Relaxed structures from a DFT study of randomly placed interstitial N atoms in WSi2 (I4/mmm); 3.2 per 100 lattice sites

They can include metastable forms, forms that only their symmetry keeps from distorting, and reference structures, such as a clean host or a free molecule. Many lattices were held, and may come from another functional. Learned potentials proposed many of the starting structures, and made any amorphous part.

A periodic cell (6 N, 126 Si and 63 W atoms), relaxed in PBEsol with the lattice free:
195
Lattice="-11.2156 4.8551 3.9822 6.4117 9.7165 7.9644 1.6041 8.014 -11.8448" pbc="T T T"
Si 0.004 9.623 -10.493
Si 1.598 8.027 -9.183
Si -1.626 11.23 -9.134
Si -4.807 11.318 -9.055
W -0.002 6.419 -7.899
W -0.018 9.632 -7.869
W 3.161 9.69 -7.89
W -6.456 12.949 -7.785
W -3.197 12.931 -7.787
W -0.006 12.884 -7.832
W -3.221 9.853 -7.663
Si 1.586 8.071 -6.584
Si 1.592 11.289 -6.56
Si -1.6 8.075 -6.543
Si -8.016 11.258 -6.548
Si -4.855 11.329 -6.479
Si -1.576 11.309 -6.494
Si -8.048 14.525 -6.497
Si -4.813 14.533 -6.492
Si -3.177 6.432 -5.26
Si 0.012 6.438 -5.241
Si -6.428 9.651 -5.242
Si -3.21 9.713 -5.18
Si 0.011 9.677 -5.216
Si 3.192 9.68 -5.238
Si -6.448 12.916 -5.185
Si -3.217 12.909 -5.184
Si 0.002 12.899 -5.213
Si 3.221 12.885 -5.235
Si 6.438 16.068 -5.207
W -4.809 8.035 -3.972
W -1.587 4.825 -3.932
W -1.575 8.078 -3.938
W 1.623 8.053 -3.946
W -8.025 11.271 -3.895
W -4.871 11.285 -3.884
W -1.591 11.311 -3.865
W 1.625 11.273 -3.93
W 4.809 11.3 -3.926
W -1.601 14.501 -3.882
W 1.632 14.494 -3.947
W 4.839 14.473 -3.922
W -4.832 14.561 -3.915
W -1.588 17.695 -3.876
W 1.609 17.665 -3.925
Si -3.196 6.532 -2.696
Si -6.418 9.553 -2.683
Si -3.314 12.929 -2.663
Si 0.107 12.896 -2.663
Si -6.436 13.006 -2.652
Si 3.233 16.027 -2.694
Si -0.011 3.211 -2.649
Si 0.02 6.486 -2.639
Si -9.605 9.629 -2.635
Si -3.244 9.65 -2.627
Si 0.029 9.683 -2.621
Si 3.193 9.708 -2.576
Si 3.228 12.888 -2.613
Si -6.423 16.143 -2.58
Si -3.224 16.135 -2.595
Si 0.018 16.075 -2.64
Si 6.451 16.066 -2.615
Si -3.182 19.326 -2.562
Si -4.847 4.763 -1.402
Si -1.517 4.862 -1.381
Si 1.587 4.877 -1.269
Si -8.003 8.042 -1.303
Si -4.811 8.032 -1.283
Si -1.6 8.092 -1.281
Si 1.603 8.075 -1.262
Si -1.615 11.211 -1.343
Si -8.109 11.281 -1.345
Si -4.762 11.282 -1.344
Si 1.614 11.298 -1.266
Si -4.812 14.545 -1.257
Si 1.622 14.52 -1.275
Si 4.84 14.509 -1.269
Si -1.607 14.588 -1.33
Si 1.47 17.654 -1.345
Si 4.961 17.662 -1.335
Si 4.815 11.301 -1.25
Si -4.786 17.721 -1.235
Si -1.58 17.712 -1.242
Si -1.575 20.876 -1.15
N 3.222 18.076 -1.048
N -3.183 4.841 -0.801
N -6.44 11.265 -0.763
N -1.605 12.9 -0.797
W -0.071 3.287 0.042
W -6.4 6.326 0.016
W -0.036 6.469 0.022
W -3.228 9.721 0.007
W -0.001 9.709 0.023
W 3.245 12.934 0.03
W 0.025 16.102 0.038
W 3.186 6.473 0.05
W -6.418 9.432 0.142
W -9.594 9.709 0.051
W 3.203 9.697 0.054
W -3.432 12.895 0.15
W -3.177 16.099 0.057
W 3.225 16.126 0.082
W -3.187 19.316 0.099
W 0.035 19.323 0.082
W -3.249 3.033 0.17
W -3.196 6.66 0.154
W 0.207 12.915 0.158
W -6.442 13.099 0.157
N -6.537 4.396 1.22
Si 1.566 4.889 1.349
Si 1.611 8.087 1.337
Si 4.839 11.291 1.348
Si -1.663 4.875 1.396
Si -8.042 8.074 1.42
Si -4.805 8.068 1.429
Si -1.584 8.127 1.371
Si -7.983 11.312 1.401
Si -4.875 11.278 1.419
Si -1.61 11.323 1.374
Si 1.649 11.282 1.372
Si -1.594 14.471 1.398
Si 1.651 14.543 1.394
Si 4.821 14.542 1.359
Si -4.822 14.553 1.425
Si -4.79 17.726 1.382
Si -1.58 17.71 1.374
Si 1.609 17.755 1.412
Si -4.709 4.907 1.46
Si -8.077 5.194 1.632
Si -0.041 3.279 2.684
Si -3.187 6.524 2.728
Si -0.013 6.484 2.682
Si 3.205 6.472 2.678
Si -6.43 9.701 2.723
Si -3.215 9.709 2.693
Si 0.015 9.697 2.668
Si 3.252 9.669 2.676
Si -6.414 12.941 2.72
Si -3.234 12.901 2.7
Si 0.033 12.894 2.688
Si 3.241 12.912 2.693
Si 6.423 12.942 2.679
Si -3.191 16.127 2.714
Si 0.005 16.11 2.705
Si -3.192 19.353 2.735
Si -9.697 6.629 2.829
Si -6.375 6.587 2.842
W -11.209 4.853 3.982
W 1.588 4.873 3.978
W -1.587 8.094 4.002
W 1.625 8.071 3.971
W 1.659 11.249 3.96
W -4.838 11.284 4.017
W -1.595 11.257 3.954
W 4.879 11.278 3.992
W -1.591 14.517 4
W 1.64 14.535 4.034
W -4.8 14.555 4.032
W -1.598 17.734 3.999
W -4.794 17.766 4.023
W -8.05 8.133 4.057
W -4.802 8.12 4.053
Si 0.012 12.847 5.23
Si 3.23 12.814 5.22
Si -3.198 6.501 5.325
Si 0.006 6.481 5.283
Si 3.225 6.471 5.28
Si -6.423 9.717 5.334
Si -3.199 9.701 5.293
Si 0.027 9.675 5.262
Si 3.254 9.665 5.28
Si -6.393 12.93 5.317
Si -3.205 12.868 5.288
Si -3.192 16.14 5.334
Si -0.002 16.127 5.315
Si -1.602 8.088 6.622
Si 1.634 8.082 6.598
Si -1.591 11.24 6.551
Si 1.659 11.248 6.582
Si -4.823 11.276 6.618
Si -4.745 14.51 6.627
Si -1.641 14.469 6.594
Si -8.04 8.14 6.66
Si -4.807 8.125 6.658
Si 4.805 11.35 6.669
W 0.011 12.747 7.728
W -3.179 12.687 7.821
W 3.254 9.656 7.909
W -3.184 16.324 7.932
W -6.416 9.725 7.963
W -6.352 12.932 7.985
N -3.164 14.448 8.83
Si -1.577 11.326 9.249
Si 1.525 11.261 9.229
Si -4.859 14.558 9.38

A periodic cell (6 N, 126 Si and 63 W atoms), relaxed in PBEsol with the lattice free:
195
Lattice="-11.2873 4.8101 3.9556 6.4495 9.6226 7.9071 -1.6101 8.0298 -11.8758" pbc="T T T"
Si -1.629 7.991 -9.28
Si -1.62 11.205 -9.23
W -6.437 9.667 -7.955
W -3.241 9.62 -7.944
W -0.021 9.595 -7.936
W -3.227 12.826 -7.92
W -0.039 12.797 -7.89
N -1.639 6.414 -7.083
Si -4.866 8.065 -6.65
Si -1.661 8.099 -6.555
Si -4.843 11.246 -6.636
Si -1.621 11.195 -6.62
Si -11.264 11.256 -6.631
Si -8.048 11.265 -6.635
Si -1.6 14.42 -6.609
Si 1.601 14.442 -6.598
Si -9.66 9.644 -5.328
Si -6.453 9.647 -5.297
Si -3.297 9.635 -5.303
Si 0.027 9.568 -5.305
Si -3.221 12.831 -5.283
Si -0.006 12.808 -5.278
Si -9.651 12.866 -5.321
Si -6.443 12.863 -5.285
Si -9.706 16.006 -5.296
Si -3.182 16.021 -5.306
Si -0.009 16.046 -5.273
Si 3.182 16.051 -5.265
Si -3.381 6.416 -5.243
Si 0.127 6.493 -5.238
W -1.828 8.002 -4.091
W -11.105 11.246 -4.084
W -1.605 4.845 -3.951
W -4.836 11.238 -3.961
W -1.589 11.198 -3.982
W -8.049 11.269 -4.012
W -1.613 14.422 -3.978
W 1.567 14.437 -3.968
W -8.031 14.478 -3.98
W -4.828 14.455 -3.961
W -1.587 17.649 -3.956
W -4.925 8.03 -3.936
W -8.102 8.199 -3.893
W 1.585 11.21 -3.949
N -0.01 8.006 -3.135
N -6.418 17.653 -3.113
Si -3.147 9.643 -2.716
Si -6.543 9.671 -2.698
Si -3.194 12.827 -2.688
Si -0.017 12.812 -2.671
Si -9.642 12.859 -2.667
Si -6.466 12.861 -2.693
Si 3.23 12.852 -2.672
Si -9.701 15.998 -2.654
Si -3.206 16.028 -2.656
Si -0.019 16.042 -2.671
Si 3.187 16.047 -2.675
Si 0.005 3.227 -2.636
Si -6.539 6.409 -2.617
Si -3.23 6.41 -2.645
Si -9.694 9.667 -2.625
Si 0.021 9.69 -2.569
Si -6.425 15.966 -2.582
Si -6.453 19.337 -2.568
Si 0.018 6.331 -2.544
Si -4.88 7.924 -1.386
Si -4.858 11.324 -1.419
Si 1.572 14.41 -1.362
Si 1.575 17.667 -1.371
Si -4.857 4.826 -1.291
Si -1.645 4.819 -1.284
Si -11.243 8.046 -1.279
Si -8.069 8.031 -1.306
Si 1.796 8.046 -1.264
Si -8.021 11.246 -1.344
Si -1.639 11.212 -1.319
Si 1.63 11.263 -1.337
Si -4.801 14.423 -1.31
Si -1.608 14.421 -1.328
Si -8.039 14.466 -1.335
Si -8.163 17.644 -1.252
Si -4.725 17.655 -1.266
Si -1.601 17.655 -1.336
Si -1.706 8.007 -1.236
N -4.791 9.628 -0.892
W 3.277 9.875 -0.094
W -9.447 12.856 -0.087
W 3.001 16.036 -0.131
W -3.232 3.222 0.004
W -0.019 3.211 -0.002
W -9.675 6.416 0.024
W -6.448 6.434 0.007
W -3.255 6.424 0.014
W 0.018 6.423 0.004
W -9.687 9.645 0.021
W 0.053 9.609 -0.011
W -6.398 12.818 -0.017
W -3.236 12.785 -0.03
W 0.011 12.796 -0.035
W 3.25 12.889 0.015
W -3.202 16.02 0.018
W -0.038 16.033 0
W -6.415 16.069 -0.041
W -6.456 19.257 -0.046
W -3.196 19.284 -0.04
W -6.599 9.618 0.091
W -3.041 9.633 0.148
Si -1.61 14.33 1.228
Si -1.598 17.752 1.215
Si -1.62 1.597 1.293
Si -8.069 4.808 1.308
Si -4.845 4.83 1.313
Si -1.606 4.811 1.307
Si 1.588 4.785 1.317
Si -8.079 8.006 1.334
Si -1.568 11.239 1.346
Si 1.614 11.238 1.319
Si -4.838 14.4 1.287
Si 1.593 14.4 1.284
Si -8.02 14.491 1.306
Si -4.832 17.703 1.274
Si -4.833 8.036 1.36
Si -1.567 8.003 1.355
Si 1.534 8.011 1.408
Si -8.055 11.21 1.351
Si -4.841 11.206 1.353
Si 4.847 14.362 1.392
Si 0.067 16.048 2.547
Si -6.44 3.233 2.636
Si -3.227 3.224 2.628
Si -6.454 9.591 2.646
Si -6.463 12.834 2.622
Si 0.005 12.839 2.648
Si -3.313 16.049 2.552
Si -6.396 16.103 2.607
Si -6.446 19.3 2.596
Si 3.175 6.314 2.695
Si -9.686 6.411 2.651
Si -6.447 6.429 2.653
Si -3.216 6.425 2.66
Si 0.007 6.372 2.676
Si -9.657 9.591 2.659
Si -3.183 9.624 2.681
Si 0.016 9.649 2.68
Si 3.235 9.736 2.728
Si -3.246 12.814 2.654
Si 3.193 12.853 2.672
N -1.623 16.002 3.081
W -8.047 4.829 3.934
W -4.826 4.826 3.948
W 1.626 8.017 3.946
W -8.056 11.046 3.913
W -4.815 17.673 3.943
W -8.089 7.972 3.975
W -4.816 8.02 3.961
W -1.563 7.985 3.96
W -4.865 11.235 3.978
W -1.584 11.236 3.958
W 1.607 11.261 3.99
W 4.855 11.268 3.974
W 1.556 14.441 3.963
W -4.831 14.45 3.957
W -1.631 14.232 4.086
N -8.052 12.889 4.828
Si -9.699 6.397 5.251
Si -6.436 6.431 5.254
Si -3.215 6.423 5.259
Si -6.452 9.588 5.283
Si -3.188 9.624 5.258
Si 0.009 9.629 5.263
Si 3.225 9.628 5.269
Si -3.265 12.79 5.308
Si 0.013 12.817 5.317
Si 3.227 12.858 5.272
Si -3.214 16.039 5.301
Si -6.406 16.082 5.28
Si -6.353 12.813 5.359
Si -4.819 8.038 6.568
Si -4.835 11.141 6.597
Si -1.579 11.239 6.588
Si 1.615 11.232 6.61
Si 4.831 11.232 6.603
Si -1.624 14.412 6.628
Si -4.831 14.454 6.634
W -3.007 9.61 7.804
W -6.641 9.576 7.856
W 3.204 9.637 7.892
W 6.433 9.617 7.885
W -6.453 12.811 7.909
W -3.254 12.799 7.935
W 0.009 12.835 7.923
Si -1.601 11.244 9.216
Si 1.604 11.239 9.206
Si -4.842 14.432 9.221
Si -3.202 12.848 10.559

A periodic cell (6 N, 126 Si and 63 W atoms), relaxed in PBEsol with the lattice free:
195
Lattice="-4.8596 -4.8332 11.8695 -9.6617 9.619 0.0042 -6.4531 -9.6343 -7.8888" pbc="T T T"
Si -8.115 -8.063 -6.56
Si -11.314 -4.837 -6.585
Si -14.49 -1.582 -6.583
Si -6.476 -6.441 -5.256
Si -12.88 -3.186 -5.279
Si -9.709 -6.442 -5.231
Si -9.693 -3.236 -5.235
Si -16.13 -0.016 -5.242
Si -12.898 -0.001 -5.236
W -14.518 -4.604 -4.053
W -4.922 -4.841 -3.965
W -8.086 -11.229 -3.929
W -8.085 -8.066 -3.938
W -11.327 -4.842 -3.94
W -8.076 -4.817 -3.931
W -14.5 -1.573 -3.919
W -11.281 -1.644 -3.941
W -8.062 -1.634 -3.94
W -14.491 1.602 -3.918
W -11.281 1.408 -3.808
N -12.624 4.796 -2.988
Si -9.708 -9.631 -2.627
Si -12.892 -6.438 -2.575
Si -9.69 -6.439 -2.632
Si -6.475 -6.45 -2.629
Si -16.126 -3.193 -2.631
Si -12.889 -3.218 -2.629
Si -9.692 -3.245 -2.631
Si -6.466 -3.221 -2.625
Si -3.309 -3.122 -2.566
Si -9.657 -0.057 -2.597
Si -16.12 -0.02 -2.634
Si -12.904 -0.047 -2.582
Si -6.462 -0.029 -2.643
Si -9.621 3.184 -2.611
Si -12.98 3.08 -2.504
Si -1.553 -1.507 -1.384
Si -11.144 4.688 -1.408
Si -8.056 -8.053 -1.319
Si -11.312 -8.019 -1.314
Si -11.305 -4.859 -1.313
Si -8.06 -4.825 -1.312
Si -14.523 -4.705 -1.27
Si -17.735 -1.601 -1.292
Si -14.501 -1.612 -1.284
Si -11.287 -1.645 -1.276
Si -8.074 -1.639 -1.286
Si -4.89 -1.61 -1.285
Si -14.538 1.57 -1.256
Si -11.253 1.585 -1.269
Si -8.066 1.577 -1.292
Si -4.857 1.578 -1.304
Si -8.025 4.795 -1.317
Si -4.948 -4.831 -1.216
N -11.431 6.371 -0.969
W -13.128 -6.447 -0.129
W -9.497 -6.447 -0.071
W -9.688 -12.814 0.039
W -9.7 -3.265 0.036
W -16.111 -3.199 0.024
W -12.887 -3.241 0.049
W -6.509 -3.21 0.033
W -9.675 -0.056 0.016
W -16.1 -0.008 0.009
W -12.898 -0.029 0.04
W -6.458 -0.025 -0.001
W -3.235 -0.044 -0.007
W -12.892 3.217 0.016
W -9.649 3.202 0.018
W -6.456 3.19 -0.011
W -3.276 3.182 -0.009
W -9.521 6.449 0.015
W -9.712 -9.629 0.055
W -6.454 -6.448 0.05
W -3.486 -3.221 0.145
N -11.333 -6.451 0.858
Si -11.42 -11.253 1.276
Si -14.555 -8.061 1.343
Si -8.043 -8.049 1.325
Si -17.69 -4.804 1.322
Si -14.518 -4.83 1.339
Si -8.073 -4.832 1.344
Si -17.645 -1.602 1.271
Si -14.485 -1.617 1.337
Si -11.289 -1.644 1.329
Si -8.086 -1.636 1.324
Si -1.653 -1.636 1.329
Si -14.483 1.594 1.33
Si -11.269 1.603 1.316
Si -8.076 1.57 1.31
Si -4.865 1.588 1.308
Si -11.291 4.852 1.33
Si -8.043 4.851 1.304
Si -11.349 -8.138 1.407
Si -11.292 -4.769 1.418
Si -4.891 -4.847 1.382
Si -4.897 -1.595 1.364
Si -9.665 -9.569 2.599
Si -19.362 -3.301 2.593
Si -9.706 -0.056 2.625
Si -6.467 -0.038 2.629
Si -9.633 3.224 2.609
Si -6.5 3.193 2.602
Si -9.666 6.465 2.597
Si -12.979 -9.666 2.685
Si -13.011 -6.47 2.743
Si -9.586 -6.456 2.729
Si -16.145 -6.438 2.667
Si -6.456 -6.438 2.675
Si -16.112 -3.224 2.665
Si -12.926 -3.24 2.682
Si -9.661 -3.241 2.682
Si -6.473 -3.223 2.686
Si -3.273 -3.202 2.671
Si -16.088 -0.003 2.661
Si -12.884 -0.024 2.659
Si -3.255 -0.012 2.659
Si -12.857 3.219 2.653
N -9.677 -11.247 3.17
W -8.095 1.383 3.846
W -11.304 -8.074 3.948
W -17.729 -8.018 3.949
W -14.45 1.634 3.937
W -14.56 -8.073 4
W -8.069 -8.058 3.96
W -14.534 -4.853 3.982
W -11.301 -4.871 3.961
W -17.754 -4.808 3.959
W -8.059 -4.836 3.995
W -4.853 -4.817 3.986
W -11.296 -1.651 3.965
W -8.086 -1.655 3.989
W -14.48 -1.63 3.977
W -4.872 -1.599 3.991
W -11.257 1.601 3.962
W -4.882 1.598 3.951
W -11.251 4.825 3.965
W -11.534 -11.281 4.061
W -17.518 -1.617 4.115
N -8.122 3.211 4.755
Si -12.864 0.005 5.24
Si -12.838 3.253 5.241
Si -12.973 -9.669 5.313
Si -9.701 -9.673 5.312
Si -12.927 -6.471 5.294
Si -9.683 -6.476 5.287
Si -16.148 -6.45 5.289
Si -6.445 -6.415 5.276
Si -16.116 -3.332 5.277
Si -12.899 -3.275 5.271
Si -9.69 -3.254 5.28
Si -19.37 -3.215 5.309
Si -6.469 -3.221 5.285
Si -3.237 -3.196 5.264
Si -9.703 -0.042 5.27
Si -6.471 -0.016 5.272
Si -16.04 0.101 5.256
Si -9.786 3.207 5.342
Si -17.829 -1.636 6.542
Si -14.454 -1.624 6.542
Si -14.366 1.732 6.521
Si -11.319 -8.08 6.617
Si -8.025 -8.091 6.585
Si -14.519 -4.866 6.632
Si -11.309 -4.867 6.617
Si -8.088 -4.859 6.611
Si -4.837 -4.796 6.598
Si -11.302 -1.661 6.604
Si -8.104 -1.65 6.607
Si -4.864 -1.601 6.609
Si -8.111 1.467 6.625
Si -11.271 1.563 6.612
Si -11.259 4.873 6.605
N -16.194 -1.597 7.239
W -9.711 -6.464 7.909
W -6.454 -6.403 7.918
W -12.929 -3.255 7.91
W -9.712 -3.261 7.915
W -6.494 -3.241 7.902
W -9.71 -0.056 7.928
W -12.853 -0.042 7.892
W -6.49 -0.008 7.921
W -15.726 0.242 7.852
W -9.691 3.2 7.911
W -12.833 3.269 7.887
Si -8.118 -4.854 9.215
Si -4.843 -4.803 9.184
Si -11.306 -1.655 9.23
Si -8.104 -1.647 9.224
Si -11.272 1.601 9.216
Si -14.297 1.679 9.199
Si -6.504 -3.255 10.556
Si -9.715 -0.041 10.563
Si -12.86 3.245 10.554
W -4.86 -4.819 11.839
